Relaxed structures: P63/mmc Ru(0001) on Pm-3m Ca3PN(100)

14 cells of Ru(0001) on 4 of Ca3PN(100), with [1-100] along [001]; the film is strained by +0.5% and −0.5% in the plane and +0.2% along its normal. The learned potential PET-MAD placed the film on the substrate, for up to three pairs of terminations. DFT then relaxed up to 6 Å on each side of the interface, with the rest of the substrate held and the rest of the film rigid, and the same atoms of each slab alone.

The interface (Ca60N20P20Ru84), relaxed in r2SCAN+rVV10:
184
Lattice="0 4.6974 0 -18.7897 0 0 0 0 50.4" pbc="T T F"
Ca -12.436 4.697 7.329
Ca -3.041 4.697 7.329
N -11.833 2.343 7.423
N -2.438 2.343 7.423
Ca -9.737 2.348 7.792
Ca -0.342 2.348 7.792
P -18.61 0.001 9.599
P -9.216 0.001 9.599
Ca -16.107 2.347 9.614
Ca -12.407 2.346 9.619
Ca -6.713 2.347 9.614
Ca -3.012 2.346 9.619
P -14.129 4.694 9.901
P -4.734 4.694 9.901
Ca -9.404 2.345 11.707
Ca -0.01 2.345 11.707
N -16.419 2.346 11.877
N -11.75 2.347 11.922
N -7.024 2.346 11.877
N -2.355 2.347 11.922
Ca -16.475 4.695 11.903
Ca -11.672 4.695 11.884
Ca -7.08 4.695 11.903
Ca -2.278 4.695 11.884
Ca -14.091 2.343 12.187
Ca -4.696 2.343 12.187
P -14.092 0 14.258
P -9.395 0 14.258
P -4.697 0 14.258
P 0 0 14.258
Ca -16.441 2.349 14.258
Ca -11.744 2.349 14.258
Ca -7.046 2.349 14.258
Ca -2.349 2.349 14.258
Ca -16.441 0 16.607
Ca -11.744 0 16.607
Ca -7.046 0 16.607
Ca -2.349 0 16.607
N -16.441 2.349 16.607
Ca -14.092 2.349 16.607
N -11.744 2.349 16.607
Ca -9.395 2.349 16.607
N -7.046 2.349 16.607
Ca -4.697 2.349 16.607
N -2.349 2.349 16.607
Ca 0 2.349 16.607
P -14.092 0 18.956
P -9.395 0 18.956
P -4.697 0 18.956
P 0 0 18.956
Ca -16.441 2.349 18.956
Ca -11.744 2.349 18.956
Ca -7.046 2.349 18.956
Ca -2.349 2.349 18.956
Ca -16.441 0 21.304
Ca -11.744 0 21.304
Ca -7.046 0 21.304
Ca -2.349 0 21.304
N -16.441 2.349 21.304
Ca -14.092 2.349 21.304
N -11.744 2.349 21.304
Ca -9.395 2.349 21.304
N -7.046 2.349 21.304
Ca -4.697 2.349 21.304
N -2.349 2.349 21.304
Ca 0 2.349 21.304
P -14.092 0 23.653
P -9.395 0 23.653
P -4.697 0 23.653
P 0 0 23.653
Ca -16.441 2.349 23.653
Ca -11.744 2.349 23.653
Ca -7.046 2.349 23.653
Ca -2.349 2.349 23.653
Ca -16.423 0.043 25.833
Ca -7.027 4.649 25.829
Ca -9.457 2.338 25.92
N -7.046 2.292 25.933
N -16.441 2.399 25.935
Ca -0.061 2.353 25.926
N -11.73 2.347 26.034
Ca -4.62 2.328 25.967
N -2.336 2.345 26.037
Ca -14.017 2.364 25.965
Ca -11.742 4.696 26.575
Ca -2.345 4.692 26.587
P -14.369 0.13 28.14
Ca -7.063 2.23 28.088
Ca -16.455 2.456 28.096
P -4.985 4.561 28.148
P -18.494 0.116 28.202
P -9.106 4.563 28.196
Ca -10.107 2.15 29.759
Ca -0.688 2.51 29.778
Ca -4.278 2.146 29.883
Ca -13.674 2.541 29.869
Ca -16.383 0.155 30.177
Ca -7.008 4.527 30.171
N -6.419 2.013 31.123
N -15.822 2.659 31.055
Ru -7.779 1.24 32.529
Ru -17.154 3.413 32.536
Ru -18.568 1.155 32.599
Ru -13.046 1.157 32.59
Ru -10.427 1.179 32.605
Ru -5.111 1.165 32.552
Ru -2.401 1.185 32.56
Ru -15.765 1.291 32.623
Ru -14.539 3.511 32.56
Ru -11.791 3.522 32.569
Ru -6.383 3.451 32.625
Ru -1.038 3.53 32.611
Ru -9.166 3.564 32.6
Ru -3.666 3.576 32.602
Ru -11.79 1.988 34.649
Ru -3.734 1.967 34.633
Ru -7.758 4.338 34.634
Ru -17.179 1.956 34.668
Ru -14.44 1.969 34.665
Ru -9.099 1.98 34.656
Ru -6.417 1.968 34.714
Ru -1.046 1.971 34.65
Ru -18.498 4.321 34.671
Ru -15.819 4.3 34.664
Ru -13.126 4.329 34.658
Ru -10.446 4.327 34.667
Ru -5.068 4.331 34.661
Ru -2.392 4.327 34.666
Ru -18.493 1.19 36.787
Ru -15.81 1.188 36.766
Ru -13.127 1.192 36.778
Ru -10.437 1.204 36.768
Ru -7.761 1.192 36.775
Ru -5.07 1.192 36.777
Ru -2.396 1.202 36.77
Ru -17.158 3.539 36.775
Ru -14.466 3.547 36.767
Ru -11.787 3.549 36.776
Ru -6.416 3.54 36.796
Ru -3.738 3.542 36.78
Ru -1.047 3.543 36.773
Ru -9.094 3.552 36.783
Ru -17.153 1.976 38.927
Ru -14.469 1.976 38.927
Ru -11.785 1.976 38.927
Ru -9.1 1.976 38.927
Ru -6.416 1.976 38.927
Ru -3.732 1.976 38.927
Ru -1.048 1.976 38.927
Ru -18.495 4.324 38.927
Ru -15.811 4.324 38.927
Ru -13.127 4.324 38.927
Ru -10.443 4.324 38.927
Ru -7.758 4.324 38.927
Ru -5.074 4.324 38.927
Ru -2.39 4.324 38.927
Ru -18.494 1.19 41.079
Ru -15.81 1.19 41.079
Ru -13.126 1.19 41.079
Ru -10.442 1.19 41.079
Ru -7.757 1.19 41.079
Ru -5.073 1.19 41.079
Ru -2.389 1.19 41.079
Ru -17.152 3.539 41.079
Ru -14.468 3.539 41.079
Ru -11.784 3.539 41.079
Ru -9.1 3.539 41.079
Ru -6.415 3.539 41.079
Ru -3.731 3.539 41.079
Ru -1.047 3.539 41.079
Ru -17.151 1.978 43.132
Ru -14.467 1.978 43.132
Ru -11.783 1.978 43.132
Ru -9.099 1.978 43.132
Ru -6.415 1.978 43.132
Ru -3.73 1.978 43.132
Ru -1.046 1.978 43.132
Ru -18.494 4.327 43.132
Ru -15.809 4.327 43.132
Ru -13.125 4.327 43.132
Ru -10.441 4.327 43.132
Ru -7.757 4.327 43.132
Ru -5.072 4.327 43.132
Ru -2.388 4.327 43.132

The strained slab of P63/mmc Ru(0001) alone (Ru84), relaxed in r2SCAN+rVV10:
84
Lattice="0 4.6974 0 -18.7897 0 0 0 0 24" pbc="T T F"
Ru -18.489 1.182 6.741
Ru -15.805 1.183 6.741
Ru -13.121 1.183 6.741
Ru -10.437 1.183 6.741
Ru -7.752 1.182 6.741
Ru -5.068 1.182 6.741
Ru -2.384 1.182 6.741
Ru -17.147 3.531 6.741
Ru -14.463 3.531 6.741
Ru -11.779 3.531 6.741
Ru -9.095 3.531 6.741
Ru -6.41 3.531 6.741
Ru -3.726 3.531 6.741
Ru -1.042 3.531 6.741
Ru -17.147 1.971 8.785
Ru -14.463 1.971 8.785
Ru -11.779 1.971 8.785
Ru -9.094 1.971 8.785
Ru -6.41 1.971 8.785
Ru -3.726 1.971 8.785
Ru -1.042 1.971 8.785
Ru -18.489 4.319 8.785
Ru -15.805 4.319 8.785
Ru -13.121 4.319 8.785
Ru -10.437 4.319 8.785
Ru -7.752 4.319 8.785
Ru -5.068 4.319 8.785
Ru -2.384 4.319 8.785
Ru -18.489 1.186 10.912
Ru -15.805 1.186 10.912
Ru -13.121 1.186 10.912
Ru -10.437 1.186 10.912
Ru -7.752 1.186 10.912
Ru -5.068 1.186 10.912
Ru -2.384 1.186 10.912
Ru -17.147 3.535 10.912
Ru -14.463 3.535 10.912
Ru -11.779 3.535 10.912
Ru -9.094 3.535 10.912
Ru -6.41 3.535 10.912
Ru -3.726 3.535 10.912
Ru -1.042 3.535 10.912
Ru -17.147 1.97 13.058
Ru -14.463 1.97 13.058
Ru -11.779 1.97 13.058
Ru -9.094 1.97 13.058
Ru -6.41 1.97 13.058
Ru -3.726 1.97 13.058
Ru -1.042 1.97 13.058
Ru -18.489 4.319 13.058
Ru -15.805 4.319 13.058
Ru -13.121 4.319 13.058
Ru -10.437 4.319 13.058
Ru -7.752 4.319 13.058
Ru -5.068 4.319 13.058
Ru -2.384 4.319 13.058
Ru -18.488 1.185 15.21
Ru -15.804 1.185 15.21
Ru -13.12 1.185 15.21
Ru -10.436 1.185 15.21
Ru -7.751 1.185 15.21
Ru -5.067 1.185 15.21
Ru -2.383 1.185 15.21
Ru -17.146 3.534 15.21
Ru -14.462 3.534 15.21
Ru -11.778 3.534 15.21
Ru -9.094 3.534 15.21
Ru -6.409 3.534 15.21
Ru -3.725 3.534 15.21
Ru -1.041 3.534 15.21
Ru -17.145 1.973 17.263
Ru -14.461 1.973 17.263
Ru -11.777 1.973 17.263
Ru -9.093 1.973 17.263
Ru -6.409 1.973 17.263
Ru -3.724 1.973 17.263
Ru -1.04 1.973 17.263
Ru -18.488 4.322 17.263
Ru -15.803 4.322 17.263
Ru -13.119 4.322 17.263
Ru -10.435 4.322 17.263
Ru -7.751 4.322 17.263
Ru -5.066 4.322 17.263
Ru -2.382 4.322 17.263

The interface (Ca60N20P20Ru84), relaxed in r2SCAN+rVV10:
184
Lattice="0 4.6974 0 -18.7897 0 0 0 0 50.4" pbc="T T F"
Ca -11.387 2.349 7.261
Ca -1.992 2.349 7.261
P -9.782 4.691 7.625
P -0.387 4.691 7.625
Ca -16.554 4.694 8.904
Ca -7.16 4.694 8.904
Ca -18.685 2.343 9.381
Ca -9.29 2.343 9.381
N -11.901 2.345 9.515
N -2.506 2.345 9.515
N -16.365 2.348 9.551
N -6.971 2.348 9.551
Ca -11.622 4.695 9.782
Ca -2.227 4.695 9.782
Ca -14.142 2.348 10.113
Ca -4.748 2.348 10.113
Ca -16.658 2.348 11.859
Ca -7.264 2.348 11.859
P -13.99 0.002 12.035
P -4.595 0.002 12.035
Ca -11.607 2.346 11.957
Ca -2.212 2.346 11.957
P -9.451 0.003 12.063
P -0.056 0.003 12.063
Ca -16.441 0 14.261
Ca -11.744 0 14.261
Ca -7.046 0 14.261
Ca -2.349 0 14.261
N -16.441 2.349 14.261
Ca -14.092 2.349 14.261
N -11.744 2.349 14.261
Ca -9.395 2.349 14.261
N -7.046 2.349 14.261
Ca -4.697 2.349 14.261
N -2.349 2.349 14.261
Ca 0 2.349 14.261
P -14.092 0 16.61
P -9.395 0 16.61
P -4.697 0 16.61
P 0 0 16.61
Ca -16.441 2.349 16.61
Ca -11.744 2.349 16.61
Ca -7.046 2.349 16.61
Ca -2.349 2.349 16.61
Ca -16.441 0 18.958
Ca -11.744 0 18.958
Ca -7.046 0 18.958
Ca -2.349 0 18.958
N -16.441 2.349 18.958
Ca -14.092 2.349 18.958
N -11.744 2.349 18.958
Ca -9.395 2.349 18.958
N -7.046 2.349 18.958
Ca -4.697 2.349 18.958
N -2.349 2.349 18.958
Ca 0 2.349 18.958
P -14.092 0 21.307
P -9.395 0 21.307
P -4.697 0 21.307
P 0 0 21.307
Ca -16.441 2.349 21.307
Ca -11.744 2.349 21.307
Ca -7.046 2.349 21.307
Ca -2.349 2.349 21.307
Ca -16.441 0 23.656
Ca -11.744 0 23.656
Ca -7.046 0 23.656
Ca -2.349 0 23.656
N -16.441 2.349 23.656
Ca -14.092 2.349 23.656
N -11.744 2.349 23.656
Ca -9.395 2.349 23.656
N -7.046 2.349 23.656
Ca -4.697 2.349 23.656
N -2.349 2.349 23.656
Ca 0 2.349 23.656
P -14.164 0.005 25.809
P -9.241 4.69 25.803
P -4.786 4.694 25.788
P -18.555 0.009 25.934
Ca -6.751 2.342 25.915
Ca -16.182 2.374 25.924
Ca -12.24 2.339 26.192
Ca -2.934 2.346 26.315
Ca -9.51 2.338 27.436
Ca -0.082 2.355 27.588
Ca -16.161 0.044 28.007
Ca -6.867 4.684 27.963
N -7.299 2.343 28.211
N -16.507 2.381 28.297
N -11.627 2.329 28.518
N -2.287 2.35 28.613
Ca -13.866 2.369 29.242
Ca -1.941 0.029 29.487
Ca -11.438 4.653 29.454
Ca -4.48 2.367 29.663
Ca -8.029 2.28 30.284
Ca -17.189 2.57 30.38
P -14.348 0.008 30.819
P -6.113 0.018 30.834
Ru -14.301 1.559 32.601
Ru -11.542 1.607 32.635
Ru -6.182 1.559 32.635
Ru -0.85 1.553 32.645
Ru -15.629 3.902 32.635
Ru -12.889 3.903 32.552
Ru -10.211 3.916 32.637
Ru -4.793 3.901 32.575
Ru -7.56 3.956 32.625
Ru -8.969 1.556 32.742
Ru -3.463 1.579 32.654
Ru -2.177 3.92 32.652
Ru -18.335 3.956 32.682
Ru -16.98 1.487 32.775
Ru -14.264 0.008 34.712
Ru -11.588 0.016 34.677
Ru -8.905 0.004 34.733
Ru -6.205 0.013 34.726
Ru -3.527 0.015 34.708
Ru -0.849 0.013 34.726
Ru -18.307 2.36 34.741
Ru -15.602 2.364 34.739
Ru -12.929 2.369 34.675
Ru -10.26 2.376 34.729
Ru -7.544 2.376 34.718
Ru -4.859 2.372 34.703
Ru -2.187 2.361 34.717
Ru -16.952 4.688 34.766
Ru -14.261 1.577 36.841
Ru -11.598 1.584 36.834
Ru -8.896 1.591 36.84
Ru -6.214 1.584 36.841
Ru -3.537 1.59 36.842
Ru -0.852 1.588 36.847
Ru -15.6 3.928 36.842
Ru -12.925 3.928 36.816
Ru -10.251 3.944 36.833
Ru -7.555 3.937 36.834
Ru -4.876 3.932 36.825
Ru -2.197 3.937 36.832
Ru -16.948 1.586 36.852
Ru -18.295 3.934 36.851
Ru -16.954 0.017 38.988
Ru -14.269 0.017 38.988
Ru -11.585 0.017 38.988
Ru -8.901 0.017 38.988
Ru -6.217 0.017 38.988
Ru -3.532 0.017 38.988
Ru -0.848 0.017 38.988
Ru -18.296 2.366 38.988
Ru -15.611 2.366 38.988
Ru -12.927 2.366 38.988
Ru -10.243 2.366 38.988
Ru -7.559 2.366 38.988
Ru -4.875 2.366 38.988
Ru -2.19 2.366 38.988
Ru -16.953 1.58 41.14
Ru -14.268 1.58 41.14
Ru -11.584 1.58 41.14
Ru -8.9 1.58 41.14
Ru -6.216 1.58 41.14
Ru -3.532 1.58 41.14
Ru -0.847 1.58 41.14
Ru -18.295 3.929 41.14
Ru -15.611 3.929 41.14
Ru -12.926 3.929 41.14
Ru -10.242 3.929 41.14
Ru -7.558 3.929 41.14
Ru -4.874 3.929 41.14
Ru -2.189 3.929 41.14
Ru -16.952 0.02 43.193
Ru -14.268 0.02 43.193
Ru -11.583 0.02 43.193
Ru -8.899 0.02 43.193
Ru -6.215 0.02 43.193
Ru -3.531 0.02 43.193
Ru -0.847 0.02 43.193
Ru -18.294 2.368 43.193
Ru -15.61 2.368 43.193
Ru -12.926 2.368 43.193
Ru -10.241 2.368 43.193
Ru -7.557 2.368 43.193
Ru -4.873 2.368 43.193
Ru -2.189 2.368 43.193
